Relaxed structures: Fm-3m KCl(100) on Pm-3m PbTiO3(100)

4 cells of KCl(100) on 5 of PbTiO3(100), with [01-1] along [012]; the film is strained by −0.4% and −0.4% in the plane and +0.4% along its normal. The learned potential PET-MAD placed the film on the substrate, for up to three pairs of terminations. DFT then relaxed up to 6 Å on each side of the interface, with the rest of the substrate held and the rest of the film rigid, and the same atoms of each slab alone.

The interface (24 Cl, 24 K, 75 O, 25 Pb and 25 Ti atoms), relaxed in r2SCAN+rVV10:
173
Lattice="3.9296 7.8592 0 -7.8592 3.9296 0 0 0 50.4" pbc="T T F"
O -2.101 1.958 7.124
Pb -7.421 3.977 7.139
Pb -3.491 3.977 7.139
Pb 0.438 3.977 7.139
O -6.03 5.888 7.124
O -2.101 5.888 7.124
O 1.829 5.888 7.124
Pb -3.491 7.907 7.139
Pb 0.438 7.907 7.139
O -2.101 9.817 7.124
O -0.039 1.934 9.045
Ti -1.837 1.986 8.998
O -6.017 3.921 9.007
O -2.087 3.921 9.007
O 1.842 3.921 9.007
Ti -5.766 5.916 8.998
O -3.969 5.864 9.045
Ti -1.837 5.916 8.998
O -0.039 5.864 9.045
Ti 2.093 5.916 8.998
O -2.087 7.851 9.007
O 1.842 7.851 9.007
O -3.969 9.793 9.045
Ti -1.837 9.846 8.998
O -0.039 9.793 9.045
O -2.051 1.951 11.021
O -5.981 5.88 11.021
O -2.051 5.88 11.021
O 1.879 5.88 11.021
O -2.051 9.81 11.021
Pb -7.649 3.962 11.053
Pb -3.72 3.962 11.053
Pb 0.21 3.962 11.053
Pb -3.72 7.891 11.053
Pb 0.21 7.891 11.053
O -3.93 1.965 12.981
Ti -1.965 1.965 12.981
O 0 1.965 12.981
O -5.894 3.93 12.981
O -1.965 3.93 12.981
O 1.965 3.93 12.981
Ti -5.894 5.894 12.981
O -3.93 5.894 12.981
Ti -1.965 5.894 12.981
O 0 5.894 12.981
Ti 1.965 5.894 12.981
O -1.965 7.859 12.981
O 1.965 7.859 12.981
O -3.93 9.824 12.981
Ti -1.965 9.824 12.981
Pb 0 0 14.946
O -1.965 1.965 14.946
Pb -3.93 3.93 14.946
Pb 0 3.93 14.946
O -5.894 5.894 14.946
O -1.965 5.894 14.946
O 1.965 5.894 14.946
Pb -3.93 7.859 14.946
Pb 0 7.859 14.946
O -1.965 9.824 14.946
O -3.93 1.965 16.911
Ti -1.965 1.965 16.911
O 0 1.965 16.911
O -5.894 3.93 16.911
O -1.965 3.93 16.911
O 1.965 3.93 16.911
Ti -5.894 5.894 16.911
O -3.93 5.894 16.911
Ti -1.965 5.894 16.911
O 0 5.894 16.911
Ti 1.965 5.894 16.911
O -1.965 7.859 16.911
O 1.965 7.859 16.911
O -3.93 9.824 16.911
Ti -1.965 9.824 16.911
Pb 0 0 18.876
O -1.965 1.965 18.876
Pb -3.93 3.93 18.876
Pb 0 3.93 18.876
O -5.894 5.894 18.876
O -1.965 5.894 18.876
O 1.965 5.894 18.876
Pb -3.93 7.859 18.876
Pb 0 7.859 18.876
O -1.965 9.824 18.876
Ti -2.018 1.889 20.805
O -3.899 2.035 20.833
O 0.026 2.004 20.801
O -5.824 3.964 20.782
O -1.95 3.973 20.818
Ti -5.996 5.838 20.788
Ti -1.991 5.837 20.823
Ti 1.908 5.842 20.844
O -3.879 5.944 20.842
O 0.034 5.924 20.849
O -1.943 7.888 20.832
O 2.007 7.894 20.829
Ti -2.036 9.754 20.779
O -3.904 9.852 20.782
O -5.827 7.89 20.859
Pb -4.002 3.86 22.676
O -1.925 2.083 22.812
O -5.777 5.851 22.782
Pb -3.989 7.752 22.756
O -2.009 9.923 22.762
O -1.992 5.895 22.927
O 2.091 5.947 22.867
Pb -0.118 3.965 23.109
Pb 3.737 7.773 23.067
Pb -0.021 7.661 23.17
Ti -1.991 9.801 24.548
Ti -2.089 1.998 24.627
Ti -5.98 5.757 24.579
O -5.81 7.817 24.644
O -3.934 2.028 24.661
O 0.055 2.078 24.723
O -1.904 7.934 24.721
O -5.876 3.948 24.814
Ti 2.025 5.667 24.787
Ti -2.163 5.88 24.831
O 0.17 5.92 24.819
O 1.996 8.025 24.841
O -1.879 4.004 24.942
O -3.862 9.893 24.874
O -3.943 5.923 24.981
Cl -1.831 6.505 27.428
K -0.664 3.707 27.459
Cl 2.139 5.034 27.456
K 1.056 7.812 27.524
K -4.694 5.634 27.718
K -2.813 9.75 27.714
Cl 0.224 0.856 27.828
Cl -3.713 2.779 27.795
Cl -0.777 3.802 30.728
K 2.128 4.795 30.736
K -1.775 6.701 30.736
Cl 1.131 7.703 30.737
K 0.159 0.841 30.816
K -3.725 2.806 30.807
Cl -4.725 5.787 30.782
Cl -2.771 9.64 30.771
Cl 0.179 0.838 33.886
Cl -3.751 2.803 33.886
K -0.804 3.785 33.886
Cl 2.143 4.768 33.886
K -4.733 5.75 33.886
Cl -1.786 6.732 33.886
K 1.161 7.715 33.886
K -2.769 9.68 33.886
K 0.179 0.838 37.017
K -3.751 2.803 37.017
Cl -0.804 3.785 37.017
K 2.143 4.768 37.017
Cl -4.733 5.75 37.017
K -1.786 6.732 37.017
Cl 1.161 7.715 37.017
Cl -2.769 9.68 37.017
Cl 0.182 0.844 40.145
Cl -3.747 2.809 40.145
K -0.797 3.792 40.144
Cl 2.147 4.774 40.145
K -4.726 5.757 40.144
Cl -1.782 6.739 40.145
K 1.168 7.722 40.144
K -2.761 9.687 40.144
K 0.178 0.844 43.24
K -3.752 2.809 43.24
K 2.143 4.774 43.24
K -1.787 6.738 43.24
Cl -0.805 3.792 43.266
Cl -4.735 5.757 43.266
Cl 1.159 7.722 43.266
Cl -2.77 9.687 43.266

The strained slab of Fm-3m KCl(100) alone (24 Cl and 24 K atoms), relaxed in r2SCAN+rVV10:
48
Lattice="3.9296 7.8592 0 -7.8592 3.9296 0 0 0 28.8" pbc="T T F"
Cl 0.173 0.848 6.586
Cl -3.752 2.815 6.586
K -0.8 3.797 6.603
Cl 2.14 4.777 6.59
K -4.733 5.755 6.624
Cl -1.789 6.743 6.59
K 1.153 7.724 6.608
K -2.774 9.694 6.623
K 0.173 0.841 9.709
K -3.75 2.808 9.708
Cl -0.807 3.79 9.704
K 2.141 4.774 9.707
Cl -4.739 5.753 9.713
K -1.788 6.733 9.706
Cl 1.156 7.719 9.708
Cl -2.772 9.686 9.713
Cl 0.175 0.837 12.834
Cl -3.754 2.802 12.834
K -0.807 3.785 12.834
Cl 2.14 4.767 12.834
K -4.737 5.749 12.834
Cl -1.79 6.732 12.834
K 1.158 7.714 12.834
K -2.772 9.679 12.834
K 0.175 0.837 15.965
K -3.754 2.802 15.965
Cl -0.807 3.785 15.965
K 2.14 4.767 15.965
Cl -4.737 5.749 15.965
K -1.79 6.732 15.965
Cl 1.158 7.714 15.965
Cl -2.772 9.679 15.965
Cl 0.179 0.844 19.093
Cl -3.751 2.808 19.093
K -0.8 3.792 19.092
Cl 2.144 4.773 19.093
K -4.73 5.756 19.092
Cl -1.786 6.738 19.093
K 1.165 7.721 19.092
K -2.765 9.686 19.092
K 0.174 0.843 22.188
K -3.755 2.808 22.188
Cl -0.809 3.792 22.214
K 2.139 4.773 22.188
Cl -4.738 5.756 22.214
K -1.79 6.738 22.188
Cl 1.156 7.721 22.214
Cl -2.774 9.686 22.214

The interface (24 Cl, 24 K, 75 O, 25 Pb and 25 Ti atoms), relaxed in r2SCAN+rVV10:
173
Lattice="3.9296 7.8592 0 -7.8592 3.9296 0 0 0 50.4" pbc="T T F"
O -3.872 2.022 7.012
O 0.057 2.022 7.012
O -5.832 3.98 7.016
O -1.902 3.98 7.016
O -3.872 5.951 7.012
O 0.057 5.951 7.012
O -5.832 7.91 7.016
O -1.902 7.91 7.016
O 2.028 7.91 7.016
O -3.872 9.881 7.012
Ti -2.044 1.895 7.156
Ti -5.974 5.824 7.156
Ti -2.044 5.824 7.156
Ti 1.885 5.824 7.156
Ti -2.044 9.754 7.156
Pb -4.052 3.829 8.847
Pb -0.123 3.829 8.847
Pb -4.052 7.758 8.847
Pb -0.123 7.758 8.847
Pb 3.807 7.758 8.847
O -1.912 2.011 8.98
O -5.841 5.941 8.98
O -1.912 5.941 8.98
O 2.018 5.941 8.98
O -1.912 9.871 8.98
Ti -2.035 1.903 11.001
O -3.887 2.012 10.979
O 0.042 2.012 10.979
O -5.838 3.965 10.98
O -1.908 3.965 10.98
Ti -5.965 5.833 11.001
Ti -2.035 5.833 11.001
Ti 1.895 5.833 11.001
O -3.887 5.941 10.979
O 0.043 5.941 10.979
O -5.838 7.894 10.98
O -1.908 7.894 10.98
O 2.021 7.894 10.98
Ti -2.035 9.762 11.001
O -3.887 9.871 10.979
Pb 0 0 12.921
O -1.965 1.965 12.921
Pb -3.93 3.93 12.921
Pb 0 3.93 12.921
O -5.894 5.894 12.921
O -1.965 5.894 12.921
O 1.965 5.894 12.921
Pb -3.93 7.859 12.921
Pb 0 7.859 12.921
O -1.965 9.824 12.921
O -3.93 1.965 14.886
Ti -1.965 1.965 14.886
O 0 1.965 14.886
O -5.894 3.93 14.886
O -1.965 3.93 14.886
O 1.965 3.93 14.886
Ti -5.894 5.894 14.886
O -3.93 5.894 14.886
Ti -1.965 5.894 14.886
O 0 5.894 14.886
Ti 1.965 5.894 14.886
O -1.965 7.859 14.886
O 1.965 7.859 14.886
O -3.93 9.824 14.886
Ti -1.965 9.824 14.886
Pb 0 0 16.851
O -1.965 1.965 16.851
Pb -3.93 3.93 16.851
Pb 0 3.93 16.851
O -5.894 5.894 16.851
O -1.965 5.894 16.851
O 1.965 5.894 16.851
Pb -3.93 7.859 16.851
Pb 0 7.859 16.851
O -1.965 9.824 16.851
O -3.93 1.965 18.815
Ti -1.965 1.965 18.815
O 0 1.965 18.815
O -5.894 3.93 18.815
O -1.965 3.93 18.815
O 1.965 3.93 18.815
Ti -5.894 5.894 18.815
O -3.93 5.894 18.815
Ti -1.965 5.894 18.815
O 0 5.894 18.815
Ti 1.965 5.894 18.815
O -1.965 7.859 18.815
O 1.965 7.859 18.815
O -3.93 9.824 18.815
Ti -1.965 9.824 18.815
Pb -3.778 3.79 20.727
Pb 0.148 3.821 20.741
Pb -3.789 7.749 20.72
Pb -3.78 11.682 20.743
O -2.037 2.037 20.762
O -5.944 5.937 20.782
O 1.892 5.917 20.77
O -2.017 5.952 20.787
Pb 0.137 7.673 20.753
O -2.02 9.9 20.779
O -3.955 2.114 22.75
O -0.05 2.067 22.723
O 1.882 7.844 22.716
O -2.039 7.911 22.749
Ti -1.895 1.81 22.769
O 1.83 3.95 22.776
O -6.026 3.974 22.805
O -2.046 3.985 22.824
Ti -1.915 5.827 22.829
Ti 2.09 5.834 22.842
Ti -5.79 5.862 22.79
O -3.962 6.005 22.804
O -0.046 5.994 22.814
Ti -1.886 9.74 22.776
O -3.94 9.851 22.783
Pb 0.121 3.665 24.501
O -2.022 2.001 24.616
Pb -3.672 3.531 24.611
Pb -3.652 7.76 24.65
Pb -7.353 3.861 24.724
O -6.08 5.941 24.683
O 1.886 5.934 24.692
O -2.018 6.085 24.721
Pb 0.19 7.41 24.73
O -1.974 9.894 24.701
Cl -5.885 4.15 27.746
K -2.822 5.205 27.67
K -0.956 9.163 27.695
K 1.098 3.136 27.81
Cl 0.051 6.158 27.77
K 2.908 7.092 27.799
Cl -3.849 8.103 27.836
Cl -1.902 2.251 27.862
K -1.906 2.206 30.899
Cl 1.058 3.183 30.901
K -5.83 4.155 30.868
Cl -2.892 5.153 30.863
K 0.049 6.13 30.88
Cl 3.004 7.102 30.898
K -3.854 8.091 30.917
Cl -0.923 9.076 30.872
Cl -1.901 2.195 34.009
K 1.046 3.177 34.009
Cl -5.831 4.16 34.009
K -2.884 5.142 34.009
Cl 0.063 6.125 34.009
K 3.011 7.107 34.009
Cl -3.866 8.089 34.009
K -0.919 9.072 34.009
K -1.901 2.195 37.14
Cl 1.046 3.177 37.14
K -5.831 4.16 37.14
Cl -2.884 5.142 37.14
K 0.063 6.125 37.14
Cl 3.011 7.107 37.14
K -3.866 8.089 37.14
Cl -0.919 9.072 37.14
Cl -1.898 2.201 40.268
K 1.053 3.184 40.267
Cl -5.827 4.166 40.268
K -2.877 5.149 40.267
Cl 0.067 6.131 40.268
K 3.018 7.114 40.267
Cl -3.863 8.096 40.268
K -0.912 9.079 40.267
K -1.902 2.201 43.363
Cl 1.044 3.184 43.389
K -5.832 4.166 43.363
Cl -2.885 5.149 43.389
K 0.063 6.13 43.363
Cl 3.009 7.114 43.389
K -3.867 8.095 43.363
Cl -0.921 9.079 43.389
